Relaxed surfaces of HoY3 (P63/mmc)

Miller indices refer to the conventional cell with roughly a = 7.3 Å, c = 5.8 Å. A slab's termination, or an adsorbate's site, needn't be the most stable one. Unless it was free, the lattice is the bulk crystal's, which may come from another functional.

A (0001) slab (4 Ho and 12 Y atoms, net moment 9.4 μB), relaxed in r2SCAN:
16
Lattice="7.2497 0 0 -3.6249 6.2784 0 0 0 24.1062" pbc="T T F"
Y 0 2.097 7.719
Ho 3.625 2.093 7.734
Y -1.809 5.23 7.719
Y 1.809 5.23 7.719
Ho 0 4.186 10.544
Y 1.818 1.05 10.556
Y 5.431 1.05 10.556
Y 3.625 4.179 10.556
Y 0 2.1 13.55
Ho 3.625 2.093 13.562
Y -1.807 5.229 13.55
Y 1.807 5.229 13.55
Y 1.816 1.049 16.387
Y 5.434 1.049 16.387
Ho 0 4.186 16.372
Y 3.625 4.181 16.387

A (20-21) slab (8 Ho and 24 Y atoms, net moment 17.7 μB), relaxed in r2SCAN:
32
Lattice="7.2497 0 0 3.6249 13.2678 0 0 0 24.1054" pbc="T T F"
Ho 3.625 5.499 7.785
Y 7.25 5.476 7.754
Y 5.431 12.137 7.763
Y 9.068 12.137 7.763
Y 3.625 1.828 8.195
Ho 7.25 1.81 8.232
Y 5.435 8.441 8.201
Y 9.065 8.441 8.201
Y 1.806 3.963 10.402
Y 5.444 3.963 10.402
Ho 3.625 10.588 10.397
Y 7.25 10.583 10.408
Y 1.805 0.393 10.918
Y 5.444 0.393 10.918
Y 3.625 7.036 10.901
Ho 7.25 7.024 10.891
Y 3.625 2.467 13.204
Ho 7.25 2.479 13.214
Y 5.444 9.11 13.187
Y 9.055 9.11 13.187
Y 1.806 5.54 13.703
Y 5.444 5.54 13.703
Y 3.625 12.188 13.698
Ho 7.25 12.183 13.709
Y 1.815 1.062 15.905
Y 5.435 1.062 15.905
Y 3.625 7.675 15.911
Ho 7.25 7.693 15.874
Ho 3.625 4.004 16.32
Y 5.443 10.634 16.343
Y 9.056 10.634 16.343
Y 7.25 4.027 16.352

A (10-10) slab (4 Ho and 12 Y atoms, net moment 9.3 μB), relaxed in r2SCAN:
16
Lattice="5.8441 0 0 0 7.2497 0 0 0 25.7949" pbc="T T F"
Y 4.383 1.822 7.748
Y 4.383 5.428 7.748
Y 1.461 0 8.783
Ho 1.461 3.625 8.808
Ho 4.383 0 10.762
Y 4.383 3.625 10.764
Y 1.461 1.8 11.835
Y 1.461 5.449 11.835
Y 4.383 1.8 13.96
Y 4.383 5.449 13.96
Ho 1.461 0 15.033
Y 1.461 3.625 15.031
Y 4.383 0 17.012
Ho 4.383 3.625 16.987
Y 1.461 1.822 18.047
Y 1.461 5.428 18.047

A (30-31) slab (12 Ho and 36 Y atoms, net moment 29.2 μB), relaxed in r2SCAN:
48
Lattice="7.2497 0 0 3.6249 18.6226 0 0 0 26.1766" pbc="T T F"
Y 7.25 0.731 7.759
Ho 3.625 0.763 7.79
Y 1.816 3.722 7.811
Y 5.433 3.722 7.811
Y 5.43 12.806 8.72
Y 9.07 12.806 8.72
Y 7.25 15.812 8.705
Ho 3.625 15.798 8.751
Ho 3.625 6.147 9.747
Y 7.25 6.156 9.734
Y 1.816 9.259 9.667
Y 5.434 9.259 9.667
Y 3.625 2.72 10.625
Ho 7.25 2.709 10.608
Y 5.431 18.241 10.605
Y 9.068 18.241 10.605
Ho 3.625 11.67 11.57
Y 7.25 11.669 11.578
Y 5.432 14.804 11.633
Y 9.067 14.804 11.633
Y 1.801 5.127 12.577
Y 5.448 5.127 12.577
Y 3.625 8.237 12.554
Ho 7.25 8.24 12.562
Y 1.801 1.643 13.599
Y 5.448 1.643 13.599
Ho 3.625 17.154 13.614
Y 7.25 17.157 13.623
Y 5.442 10.59 14.544
Y 9.057 10.59 14.544
Y 3.625 13.725 14.599
Ho 7.25 13.723 14.606
Y 3.625 4.051 15.551
Ho 7.25 4.062 15.569
Y 1.806 7.153 15.572
Y 5.443 7.153 15.572
Ho 3.625 0.623 16.43
Y 7.25 0.614 16.442
Y 5.441 16.134 16.509
Y 9.058 16.134 16.509
Ho 7.25 9.595 17.425
Y 3.625 9.581 17.472
Y 5.445 12.587 17.456
Y 9.055 12.587 17.456
Y 1.816 3.049 18.365
Y 5.433 3.049 18.365
Ho 3.625 6.008 18.387
Y 7.25 6.039 18.417

A (10-11) slab (6 Ho and 18 Y atoms, net moment 12.1 μB), relaxed in r2SCAN with the first 8 atoms held:
24
Lattice="7.2497 0 0 3.6249 8.5774 0 0 0 26.7504" pbc="T T F"
Y 5.429 6.199 11.948
Y 9.07 6.199 11.948
Y 1.805 1.151 12.654
Y 5.445 1.151 12.654
Y 3.625 3.911 14.077
Ho 7.25 3.904 14.083
Ho 3.625 7.427 14.796
Y 7.25 7.421 14.803
Y 1.818 2.187 7.901
Y 5.432 2.187 7.901
Y 5.43 5.775 8.398
Y 9.07 5.775 8.398
Ho 3.625 8.478 9.855
Y 7.25 8.524 9.877
Ho 3.625 3.473 10.513
Y 7.25 3.455 10.529
Y 1.806 1.57 16.215
Y 5.443 1.57 16.215
Y 5.439 5.14 16.873
Y 9.06 5.14 16.873
Ho 7.25 7.846 18.311
Y 3.625 7.868 18.352
Y 3.625 2.839 18.84
Ho 7.25 2.859 18.791
